Relaxed structures: P4/nmm LaOBr(001) on P4/nmm BiOI(001)

1 cell of LaOBr(001) on 1 of BiOI(001), with [010] along [100]; the film is strained by −3.6% and −3.6% in the plane and +6.0% along its normal. The learned potential PET-MAD placed the film on the substrate, for up to three pairs of terminations. DFT then relaxed up to 6 Å on each side of the interface, with the rest of the substrate held and the rest of the film rigid, and the same atoms of each slab alone.

The interface (4 Bi, 6 Br, 4 I, 6 La and 10 O atoms), relaxed in r2SCAN+rVV10:
30
Lattice="3.9947 0 0 0 3.9947 0 0 0 53.76" pbc="T T F"
I 1.996 0.003 7.169
Bi 3.992 1.995 9.027
O 0 0 10.244
O 1.997 1.996 10.244
Bi 1.997 0 11.464
I 0 1.997 13.307
I 1.997 0 16.409
Bi 0 1.997 18.252
O 1.997 1.999 19.466
O 3.992 3.994 19.466
Bi 1.996 0.002 20.679
I 3.992 1.998 22.502
Br 1.994 3.991 25.257
La 3.99 1.994 26.859
O 1.993 1.994 28.119
O 3.99 3.991 28.119
La 1.993 3.991 29.374
Br 3.99 1.994 30.956
Br 1.993 3.991 33.16
La 3.99 1.994 34.726
O 1.993 1.994 35.981
O 3.99 3.991 35.983
La 1.992 3.991 37.238
Br 3.99 1.994 38.803
Br 1.993 3.991 41.007
La 3.99 1.995 42.574
O 1.998 1.996 43.835
O 3.994 3.993 43.836
La 1.993 3.992 45.095
Br 3.99 1.997 46.741

The strained slab of P4/nmm LaOBr(001) alone (6 Br, 6 La and 6 O atoms), relaxed in r2SCAN+rVV10:
18
Lattice="3.9947 0 0 0 3.9947 0 0 0 34.56" pbc="T T F"
Br 1.986 3.99 6.514
La 3.982 1.992 8.159
O 1.987 1.992 9.416
O 3.984 3.989 9.417
La 1.987 3.989 10.674
Br 3.984 1.99 12.253
Br 1.986 3.988 14.457
La 3.984 1.99 16.023
O 1.986 1.991 17.278
O 3.984 3.987 17.28
La 1.986 3.988 18.535
Br 3.984 1.99 20.1
Br 1.986 3.988 22.304
La 3.984 1.992 23.871
O 1.991 1.993 25.132
O 3.988 3.99 25.134
La 1.987 3.989 26.392
Br 3.983 1.994 28.038
